Relaxed structures from a DFT study of interstitial H near the interface of nitrided SiO2 on 4H-SiC(11-20)

They can include metastable forms and reference structures, such as a clean host or a free molecule. Learned potentials proposed many of the starting structures, and made any amorphous part.

A periodic cell (C68H5N12O60Si107, charge -1), relaxed in r2SCAN:
252
Lattice="10.6618 0 0 0 10.0772 0 0.2082 1.0451 27.3764" pbc="T T T"
Si 2.634 0.2 0.622
C 2.73 2.15 0.573
Si 0.951 2.897 0.625
Si 9.907 5.384 0.633
Si 8.037 0.415 0.718
Si 6.217 7.819 0.688
C 6.318 9.698 0.696
Si 6.284 2.865 0.802
N 0.852 4.66 0.835
Si 4.592 5.294 0.765
Si 0.927 7.859 0.761
N 7.862 2.162 0.929
N 6.212 4.615 0.913
N 4.635 7.048 0.905
N 10 7.141 0.881
N 1.006 9.623 0.868
C 0.045 2.144 2.137
C 8.931 4.681 2.13
C 3.623 9.674 2.143
Si 0.075 0.255 2.176
Si 5.384 0.274 2.195
Si 3.584 2.762 2.203
Si 8.917 2.793 2.183
C 3.576 4.66 2.216
Si 1.805 5.288 2.184
Si 7.164 5.298 2.203
C 1.87 7.169 2.216
C 7.205 7.184 2.158
Si 3.649 7.765 2.199
Si 8.98 7.806 2.171
C 8.965 9.71 2.165
C 5.35 2.159 2.26
Si 2.724 0.232 3.717
Si 8.071 0.26 3.735
C 2.696 2.133 3.734
Si 0.92 2.766 3.721
C 0.933 4.659 3.745
Si 9.819 5.296 3.72
C 9.832 7.197 3.749
Si 6.298 7.811 3.729
C 0.941 9.701 3.749
C 6.288 9.703 3.733
C 8.065 2.163 3.76
Si 6.271 2.78 3.77
C 6.28 4.674 3.768
Si 4.488 5.289 3.758
C 4.515 7.189 3.768
Si 0.958 7.807 3.75
Si 0.061 0.253 5.286
Si 5.395 0.252 5.274
C 0.051 2.148 5.281
C 5.381 2.148 5.299
Si 3.599 2.765 5.278
Si 8.939 2.776 5.293
C 3.601 4.655 5.294
C 8.938 4.666 5.277
Si 1.824 5.287 5.281
Si 7.161 5.297 5.293
C 1.84 7.184 5.291
C 7.173 7.191 5.281
Si 3.619 7.81 5.291
Si 8.949 7.813 5.283
C 3.615 9.699 5.275
C 8.946 9.702 5.284
C 2.715 2.147 6.828
C 8.047 2.151 6.836
Si 0.939 2.771 6.82
Si 6.269 2.774 6.83
C 0.94 4.66 6.827
C 6.272 4.664 6.834
Si 4.493 5.29 6.828
Si 9.827 5.294 6.818
C 4.502 7.187 6.834
C 9.834 7.188 6.825
Si 0.949 7.81 6.823
Si 6.279 7.813 6.816
C 0.946 9.699 6.834
C 6.277 9.701 6.819
Si 2.722 10.33 6.82
Si 8.055 10.333 6.821
C 10.713 2.147 8.365
C 5.379 2.151 8.364
Si 3.602 2.772 8.371
Si 8.935 2.772 8.373
C 3.604 4.662 8.368
C 8.937 4.661 8.363
Si 1.827 5.291 8.363
Si 7.161 5.295 8.365
C 1.837 7.186 8.359
C 7.168 7.189 8.353
Si 3.613 7.812 8.37
Si 8.945 7.811 8.358
C 3.608 9.702 8.367
C 8.943 9.7 8.365
Si 5.387 10.333 8.355
Si 10.72 10.33 8.376
C 2.71 2.148 9.922
C 8.041 2.15 9.916
Si 0.93 2.767 9.909
Si 6.263 2.776 9.898
C 0.936 4.656 9.902
C 6.27 4.665 9.905
Si 4.495 5.294 9.904
Si 9.82 5.288 9.905
C 4.507 7.191 9.912
C 9.836 7.184 9.894
Si 0.954 7.808 9.896
Si 6.284 7.814 9.89
C 0.945 9.697 9.928
C 6.276 9.702 9.887
Si 2.722 10.329 9.916
Si 8.055 10.332 9.905
C 10.703 2.143 11.448
C 5.379 2.162 11.43
C 3.615 4.67 11.444
Si 1.828 5.28 11.437
Si 7.146 5.299 11.445
C 1.846 7.188 11.42
C 7.173 7.196 11.421
Si 8.962 7.813 11.43
C 8.937 9.705 11.447
Si 5.397 10.337 11.421
Si 3.589 2.778 11.468
Si 8.918 2.76 11.469
C 8.92 4.655 11.451
Si 3.628 7.812 11.459
C 3.609 9.709 11.464
Si 10.716 10.322 11.482
C 8.017 2.141 13.046
Si 0.888 2.735 13.02
Si 6.248 2.784 12.988
C 0.925 4.639 12.983
C 6.261 4.674 13.024
Si 4.475 5.301 13.01
Si 9.837 5.297 12.967
C 4.548 7.185 13.028
C 9.883 7.185 12.96
Si 0.991 7.801 12.978
Si 6.315 7.812 12.983
C 6.29 9.707 12.961
Si 2.701 10.349 13.015
Si 8.068 10.313 13.018
C 2.664 2.158 13.052
C 0.947 9.69 13.082
N 2.006 7.116 14.241
N 10.57 2.019 14.332
N 5.224 2.153 14.263
N 3.484 4.635 14.323
N 7.321 7.155 14.278
Si 1.873 5.382 14.423
Si 8.933 7.834 14.442
N 9.008 9.596 14.353
Si 5.342 10.465 14.386
Si 8.986 2.781 14.547
Si 3.643 2.882 14.493
Si 7.231 5.397 14.478
Si 3.58 7.832 14.498
C 3.643 9.698 14.489
C 8.989 4.685 14.553
Si 10.599 10.342 14.576
H 3.136 10.055 15.396
O 6.324 10.112 15.601
O 0.906 5.167 15.735
O 9.647 7.13 15.744
H 8.403 2.283 15.811
O 6.432 4.969 15.812
Si 9.967 5.518 15.931
O 4.145 7.325 15.93
O 3.167 2.51 16.02
O 0.452 9.906 16.081
O 4.133 4.675 17.138
Si 5.713 5.055 17.245
Si 6.365 9.999 17.189
O 9.501 5.083 17.408
Si 3.332 3.307 17.452
Si 4.579 7.595 17.47
O 5.091 9.118 17.64
O 7.743 9.297 17.573
Si 0.515 9.967 17.728
O 6.38 1.396 17.794
O 5.786 6.566 17.796
O 0.339 1.436 18.131
O 1.873 3.554 18.064
O 6.408 3.991 18.227
O 1.945 9.465 18.291
O 3.348 7.333 18.48
O 10.062 9.093 18.523
O 4.229 2.525 18.564
Si 5.85 2.566 18.751
Si 0.886 2.671 19.006
Si 9.784 5.035 19.008
Si 8.509 9.218 18.995
O 10.251 3.538 19.403
O 0.339 6.048 19.366
Si 2.68 8.504 19.388
O 7.859 7.975 19.767
O 8.505 5.461 19.887
O 8.288 10.548 19.893
O 3.913 9.245 20.11
O 6.414 2.354 20.23
O 1.749 2.207 20.277
O 1.638 7.953 20.499
Si 0.537 6.803 20.797
Si 8.254 6.796 20.818
Si 7.286 1.187 20.959
O 9.745 7.31 21.314
O 6.166 10.163 21.406
Si 4.569 9.835 21.471
O 3.807 1.164 21.665
Si 2.375 1.885 21.717
O 1.042 5.776 21.937
O 7.134 6.622 21.942
O 8.229 1.851 22.095
O 1.276 0.953 22.467
O 2.695 3.199 22.609
O 7.912 4.45 22.622
O 4.243 8.79 22.64
O 10.327 3.613 22.69
Si 8.748 3.169 22.94
H 5.715 4.358 23.06
Si 0.348 5.019 23.195
Si 6.635 5.515 23.176
O 5.192 6.44 23.578
Si 4.945 7.973 23.86
O 9.991 5.959 23.983
O 6.376 8.676 24.054
Si 1.103 10.884 24.065
Si 2.436 3.437 24.187
O 1.51 4.738 24.294
O 8.718 2.727 24.525
O 2.017 9.663 24.537
O 10.243 10.649 24.489
O 7.441 5.847 24.66
O 1.644 2.154 24.788
O 8.845 8.047 24.927
O 3.744 3.627 25.097
Si 8.891 6.421 25.054
O 7.705 10.457 25.086
Si 9.003 1.304 25.21
O 4.078 8.297 25.224
Si 7.482 8.869 25.166
Si 2.905 9.221 25.798
Si 4.09 3.974 26.62
O 9.416 6.06 26.585
O 6.98 8.377 26.634
O 3.418 10.544 26.657
O 9.243 1.367 26.812
H 0.417 3.611 26.775
O 4.127 5.603 26.845
O 1.904 8.416 26.796
O 5.631 3.456 26.867
H 5.991 11.09 27.179

A periodic cell (C68H5N12O60Si107, charge -1), relaxed in r2SCAN:
252
Lattice="10.6618 0 0 0 10.0772 0 0.2082 1.0451 27.3764" pbc="T T T"
Si 2.576 0.182 0.646
C 2.564 1.987 0.743
Si 0.936 2.792 0.669
Si 9.93 5.337 0.693
Si 6.178 7.795 0.727
C 6.283 9.663 0.72
Si 7.995 0.378 0.753
Si 6.249 2.803 0.839
Si 4.593 5.254 0.757
Si 0.906 7.797 0.785
N 0.84 4.589 0.861
N 6.208 4.559 0.927
N 4.617 7.007 0.922
N 9.982 7.087 0.918
N 0.951 9.537 0.87
N 7.835 2.115 0.965
Si 3.509 2.666 2.145
C 8.91 4.632 2.146
Si 0.051 0.208 2.181
Si 5.337 0.226 2.214
C 10.634 2.094 2.185
Si 8.884 2.741 2.225
C 3.559 4.592 2.174
Si 1.797 5.224 2.188
Si 7.148 5.249 2.219
C 1.855 7.107 2.23
C 7.183 7.137 2.167
Si 3.625 7.718 2.217
Si 8.958 7.762 2.192
C 3.597 9.604 2.154
C 8.935 9.661 2.176
C 5.305 2.103 2.268
Si 2.701 0.198 3.715
Si 8.04 0.215 3.747
Si 0.9 2.71 3.731
Si 4.463 5.228 3.74
Si 9.808 5.249 3.732
Si 6.271 7.764 3.741
C 6.26 9.654 3.748
C 2.68 2.094 3.77
C 8.018 2.116 3.79
Si 6.228 2.728 3.779
C 0.919 4.609 3.757
C 6.257 4.624 3.775
C 4.494 7.13 3.778
C 9.812 7.151 3.765
Si 0.941 7.762 3.757
C 0.919 9.653 3.756
Si 0.042 0.211 5.289
Si 5.368 0.208 5.283
C 5.352 2.103 5.316
C 10.687 2.104 5.3
Si 3.57 2.718 5.288
Si 8.914 2.729 5.305
C 3.583 4.61 5.293
C 8.918 4.621 5.287
Si 1.807 5.24 5.284
Si 7.141 5.251 5.295
C 1.821 7.139 5.301
C 7.155 7.146 5.289
Si 3.6 7.765 5.294
Si 8.93 7.77 5.292
C 3.591 9.653 5.284
C 8.924 9.658 5.294
C 2.694 2.107 6.85
Si 0.919 2.729 6.827
Si 6.248 2.733 6.834
C 0.923 4.619 6.835
C 6.255 4.622 6.84
Si 4.477 5.25 6.822
Si 9.812 5.253 6.821
C 4.486 7.146 6.841
C 9.818 7.147 6.835
Si 0.933 7.77 6.826
Si 6.261 7.772 6.819
C 0.928 9.658 6.842
C 6.258 9.66 6.829
Si 2.704 10.29 6.823
Si 8.036 10.293 6.827
C 8.026 2.111 6.853
C 5.362 2.114 8.374
C 10.695 2.11 8.378
Si 3.585 2.735 8.376
Si 8.919 2.734 8.379
C 3.59 4.625 8.371
C 8.922 4.624 8.371
Si 1.813 5.254 8.362
Si 7.147 5.258 8.364
C 1.823 7.149 8.366
C 7.155 7.151 8.359
Si 3.599 7.776 8.369
Si 8.931 7.774 8.361
C 3.593 9.665 8.375
C 8.928 9.663 8.373
Si 5.37 10.297 8.357
Si 10.704 10.294 8.377
C 2.696 2.116 9.933
C 8.027 2.116 9.928
Si 0.917 2.733 9.912
Si 6.25 2.743 9.899
C 0.924 4.623 9.908
C 6.258 4.632 9.909
Si 4.484 5.261 9.899
Si 9.81 5.255 9.904
C 4.496 7.158 9.915
C 9.826 7.151 9.9
Si 0.943 7.774 9.896
Si 6.273 7.781 9.889
C 0.933 9.664 9.934
C 6.264 9.669 9.893
Si 2.709 10.297 9.916
Si 8.042 10.299 9.906
C 5.368 2.132 11.437
C 3.607 4.641 11.445
Si 1.821 5.251 11.432
Si 7.138 5.27 11.44
C 1.838 7.158 11.425
C 7.166 7.166 11.424
Si 8.954 7.783 11.429
Si 5.386 10.307 11.418
C 10.691 2.113 11.455
Si 3.579 2.749 11.466
Si 8.906 2.73 11.471
C 8.912 4.625 11.457
Si 3.619 7.783 11.454
C 3.599 9.68 11.468
C 8.928 9.675 11.453
Si 10.706 10.292 11.48
Si 0.878 2.71 13.018
Si 6.238 2.76 12.987
C 0.92 4.613 12.985
C 6.256 4.649 13.022
Si 4.471 5.278 13.001
Si 9.833 5.27 12.963
C 4.544 7.16 13.026
C 9.879 7.158 12.964
Si 0.987 7.776 12.978
Si 6.309 7.786 12.979
C 6.282 9.68 12.96
Si 2.695 10.326 13.012
Si 8.059 10.286 13.017
C 2.654 2.133 13.056
C 8.007 2.114 13.055
C 0.942 9.664 13.085
N 2.006 7.097 14.25
N 10.564 1.996 14.336
N 5.211 2.136 14.268
N 3.482 4.618 14.322
N 7.315 7.131 14.282
Si 1.873 5.361 14.414
Si 8.929 7.809 14.439
N 9.003 9.57 14.357
Si 5.338 10.45 14.374
Si 8.98 2.755 14.547
Si 3.632 2.866 14.482
Si 7.232 5.372 14.464
Si 3.582 7.815 14.486
C 3.642 9.68 14.491
C 8.988 4.66 14.557
Si 10.592 10.32 14.564
H 3.132 10.034 15.397
O 6.352 10.128 15.58
O 0.911 5.146 15.735
H 8.405 2.265 15.819
O 6.442 4.929 15.804
O 9.638 7.108 15.752
Si 9.973 5.497 15.921
O 4.179 7.335 15.922
O 3.145 2.53 16.021
O 0.452 9.895 16.078
O 4.146 4.707 17.14
Si 5.731 5.069 17.227
Si 6.414 10.052 17.161
Si 3.331 3.343 17.431
O 9.545 5.072 17.422
Si 4.655 7.621 17.436
O 5.175 9.136 17.635
O 7.819 9.417 17.573
Si 0.553 10.002 17.706
O 6.399 1.448 17.768
O 5.853 6.584 17.762
O 0.393 1.48 18.09
O 1.898 3.607 18.099
O 6.408 4.029 18.251
O 1.983 9.479 18.256
O 4.22 2.538 18.533
O 3.452 7.379 18.484
O 10.112 9.181 18.576
Si 5.831 2.598 18.721
Si 0.932 2.681 19.013
Si 9.887 5.051 19.001
Si 8.557 9.339 19.002
O 0.46 6.057 19.331
Si 2.769 8.564 19.346
O 10.31 3.556 19.449
O 7.908 8.068 19.749
O 8.634 5.537 19.911
O 8.297 10.638 19.946
O 3.956 9.392 20.056
O 6.335 2.378 20.22
O 1.778 2.147 20.271
O 1.806 7.953 20.494
Si 0.684 6.829 20.747
Si 8.456 6.93 20.744
Si 7.241 1.263 20.969
O 9.923 7.468 21.201
Si 4.573 9.882 21.467
O 6.168 10.212 21.45
O 3.778 1.162 21.8
Si 2.332 1.873 21.754
O 1.057 5.776 21.921
O 7.478 6.741 21.994
O 8.09 2.032 22.114
O 1.212 0.954 22.483
O 4.282 8.72 22.54
O 2.565 3.226 22.605
O 9.74 4.155 22.689
O 7.061 4.325 22.844
Si 8.351 3.351 23.04
Si 0.225 5.215 23.205
Si 6.85 5.895 23.238
O 5.303 6.429 23.418
Si 4.924 7.977 23.821
O 10.211 6.439 23.986
O 6.381 8.603 24.07
Si 1.015 10.882 24.089
Si 2.335 3.436 24.208
O 1.254 4.621 24.289
O 10.109 10.835 24.41
O 8.521 2.856 24.579
O 7.711 6.092 24.601
O 1.833 9.597 24.575
O 1.667 2.097 24.808
H 5.862 4.764 24.902
O 3.672 3.746 25.004
O 7.542 10.575 25.018
Si 9.113 6.729 25.121
O 3.966 8.252 25.102
O 8.895 8.331 25.065
Si 8.866 1.401 25.207
Si 7.425 8.985 25.218
Si 2.805 9.169 25.803
Si 4.855 4.419 25.861
O 9.503 6.135 26.572
O 6.899 8.405 26.625
O 4.314 5.726 26.679
O 3.345 10.456 26.656
O 9.143 1.336 26.789
O 5.69 3.414 26.84
H 0.326 3.568 26.841
O 1.859 8.311 26.802
H 5.939 11.059 27.216

A periodic cell (C68H5N12O60Si107, charge -1), relaxed in r2SCAN:
252
Lattice="10.6618 0 0 0 10.0772 0 0.2082 1.0451 27.3764" pbc="T T T"
Si 2.646 0.196 0.59
C 2.735 2.159 0.577
Si 0.96 2.909 0.638
Si 8.017 0.415 0.723
Si 9.957 5.419 0.654
Si 6.285 2.879 0.788
Si 4.627 5.326 0.755
Si 0.962 7.864 0.769
Si 6.312 7.866 0.779
C 6.298 9.742 0.762
N 7.867 2.176 0.919
N 6.238 4.632 0.907
N 0.887 4.67 0.851
N 4.702 7.076 0.891
N 10.044 7.156 0.922
N 1.019 9.629 0.858
C 0.054 2.153 2.138
C 8.951 4.696 2.121
C 3.628 9.689 2.132
Si 0.085 0.263 2.168
Si 5.378 0.306 2.221
Si 3.597 2.781 2.204
Si 8.924 2.805 2.172
C 3.604 4.68 2.21
Si 1.838 5.304 2.192
Si 7.184 5.316 2.21
C 1.91 7.183 2.221
Si 3.69 7.782 2.188
Si 9.002 7.823 2.19
C 8.975 9.725 2.167
C 5.357 2.187 2.263
C 7.235 7.196 2.251
Si 2.731 0.244 3.707
Si 8.081 0.274 3.735
C 2.708 2.147 3.732
Si 0.932 2.778 3.719
C 0.953 4.671 3.746
Si 9.84 5.311 3.718
C 0.953 9.713 3.745
C 8.076 2.178 3.757
Si 6.284 2.797 3.77
C 6.299 4.686 3.772
Si 4.511 5.304 3.756
C 4.537 7.204 3.771
C 9.861 7.21 3.762
Si 0.984 7.819 3.752
Si 6.319 7.827 3.769
C 6.297 9.722 3.752
Si 0.073 0.263 5.281
Si 5.406 0.266 5.282
C 0.063 2.158 5.279
C 5.392 2.16 5.3
Si 3.612 2.777 5.275
Si 8.951 2.787 5.288
C 3.618 4.667 5.291
C 8.955 4.677 5.275
Si 1.841 5.298 5.281
Si 7.179 5.31 5.295
C 1.86 7.195 5.295
C 7.194 7.203 5.309
Si 3.636 7.822 5.288
Si 8.969 7.824 5.29
C 3.626 9.712 5.27
C 8.958 9.713 5.285
Si 2.734 0.262 6.814
Si 8.067 0.265 6.819
C 2.727 2.156 6.825
C 8.059 2.161 6.832
Si 0.951 2.78 6.816
Si 6.281 2.784 6.827
C 0.955 4.668 6.825
C 6.287 4.673 6.834
Si 4.509 5.3 6.824
Si 9.843 5.303 6.815
C 4.518 7.197 6.834
C 9.852 7.197 6.831
Si 0.965 7.819 6.822
Si 6.295 7.823 6.828
C 0.959 9.708 6.831
C 6.289 9.711 6.826
C 5.39 2.158 8.362
C 10.724 2.154 8.361
Si 3.614 2.78 8.365
Si 8.947 2.779 8.367
C 3.618 4.669 8.364
C 8.951 4.668 8.36
Si 1.841 5.298 8.358
Si 7.176 5.302 8.363
C 1.852 7.193 8.359
C 7.184 7.195 8.362
Si 3.627 7.819 8.365
Si 8.96 7.818 8.359
C 3.62 9.709 8.363
C 8.955 9.707 8.363
Si 0.069 10.337 8.37
Si 5.398 10.341 8.354
C 2.721 2.153 9.914
C 8.052 2.154 9.912
Si 0.942 2.771 9.902
Si 6.275 2.781 9.893
C 0.949 4.661 9.897
C 6.283 4.67 9.9
Si 4.508 5.299 9.897
Si 9.834 5.293 9.898
C 4.521 7.196 9.908
C 9.851 7.188 9.894
Si 0.967 7.812 9.892
Si 6.298 7.819 9.891
C 0.957 9.702 9.924
C 6.288 9.707 9.886
Si 2.733 10.334 9.908
Si 8.066 10.336 9.899
C 10.713 2.144 11.441
C 5.39 2.163 11.425
C 3.628 4.672 11.435
C 8.933 4.656 11.445
Si 1.842 5.283 11.428
Si 7.16 5.301 11.437
C 1.859 7.19 11.416
C 7.188 7.198 11.421
Si 3.64 7.815 11.449
Si 8.975 7.815 11.427
C 8.949 9.707 11.442
Si 5.406 10.339 11.414
Si 3.6 2.78 11.456
Si 8.928 2.762 11.461
C 3.619 9.712 11.457
Si 10.726 10.324 11.474
C 8.026 2.138 13.04
C 2.674 2.157 13.039
Si 0.898 2.734 13.01
Si 6.257 2.783 12.981
C 0.939 4.638 12.975
C 6.273 4.673 13.012
Si 4.489 5.303 12.996
Si 9.852 5.296 12.956
C 4.561 7.185 13.015
C 9.896 7.184 12.96
Si 1.002 7.802 12.972
Si 6.327 7.81 12.978
C 6.299 9.705 12.952
Si 2.712 10.349 13.006
Si 8.075 10.31 13.008
C 0.957 9.69 13.075
N 2.019 7.117 14.238
N 10.58 2.015 14.323
N 5.231 2.152 14.259
N 3.499 4.637 14.311
N 7.329 7.148 14.278
N 9.012 9.588 14.345
Si 1.888 5.382 14.411
Si 8.942 7.826 14.44
Si 5.353 10.465 14.374
Si 8.997 2.776 14.536
Si 3.649 2.884 14.471
C 9.003 4.678 14.538
Si 7.246 5.388 14.461
Si 3.595 7.83 14.48
C 3.655 9.697 14.483
Si 10.601 10.337 14.56
H 3.147 10.05 15.391
O 6.349 10.106 15.581
O 0.923 5.161 15.727
O 9.648 7.113 15.749
H 8.416 2.283 15.803
O 6.453 4.923 15.79
Si 9.981 5.5 15.915
O 4.182 7.311 15.9
O 3.142 2.523 15.992
O 0.43 9.889 16.068
O 4.152 4.671 17.126
Si 5.737 5.036 17.218
Si 6.385 9.992 17.166
Si 3.335 3.307 17.421
O 9.526 5.022 17.389
Si 4.636 7.576 17.429
O 5.114 9.107 17.611
O 7.747 9.279 17.584
O 5.851 6.553 17.746
Si 0.514 9.924 17.707
O 6.418 1.392 17.764
O 0.423 1.393 18.134
O 1.901 3.542 18.095
O 6.415 3.979 18.222
O 1.92 9.32 18.213
O 4.231 2.484 18.497
O 3.437 7.277 18.462
O 10.05 9.107 18.547
Si 5.841 2.548 18.708
Si 0.948 2.618 19.03
Si 9.862 4.974 18.973
Si 8.501 9.231 19.011
O 0.431 5.988 19.281
Si 2.714 8.441 19.325
O 10.303 3.484 19.416
O 7.874 7.967 19.792
O 8.612 5.446 19.888
O 8.245 10.548 19.92
O 3.863 9.325 20.009
O 6.328 2.332 20.208
O 1.803 2.126 20.301
O 1.781 7.821 20.489
Si 0.648 6.705 20.728
Si 8.431 6.813 20.771
Si 7.172 1.153 20.944
O 9.904 7.361 21.196
O 6.067 10.108 21.314
Si 4.5 9.703 21.448
Si 2.309 1.775 21.789
O 3.679 0.947 21.879
O 0.975 5.585 21.853
O 7.497 6.544 22.037
O 8.022 1.876 22.111
O 4.239 8.454 22.429
O 1.09 0.965 22.493
O 2.644 3.1 22.662
O 9.636 4.019 22.707
O 6.933 4.13 22.864
Si 8.252 3.185 23.058
Si 10.804 5.08 23.164
Si 6.847 5.705 23.284
O 5.37 6.336 23.556
Si 5.016 7.944 23.788
O 6.343 8.842 23.755
O 10.2 6.333 23.945
Si 0.912 10.825 24.093
Si 2.284 3.345 24.222
O 1.2 4.52 24.24
O 10.03 10.649 24.441
O 1.831 9.593 24.545
O 8.432 2.653 24.573
O 7.773 5.71 24.623
O 1.553 2.043 24.842
O 8.686 8.129 24.837
O 3.995 8.304 25.041
O 3.571 3.705 25.119
Si 9.065 6.601 25.055
Si 8.745 1.19 25.214
Si 7.193 8.714 25.222
O 7.433 10.383 25.168
H 6.243 7.538 25.512
Si 2.851 9.204 25.734
Si 4.051 4.011 26.626
O 9.561 6.161 26.551
O 3.385 10.531 26.595
O 9.156 1.325 26.78
O 5.603 3.498 26.846
H 0.423 3.634 26.785
O 4.129 5.641 26.842
O 1.938 8.389 26.808
O 7.445 8.583 26.916
H 5.978 11.074 27.22
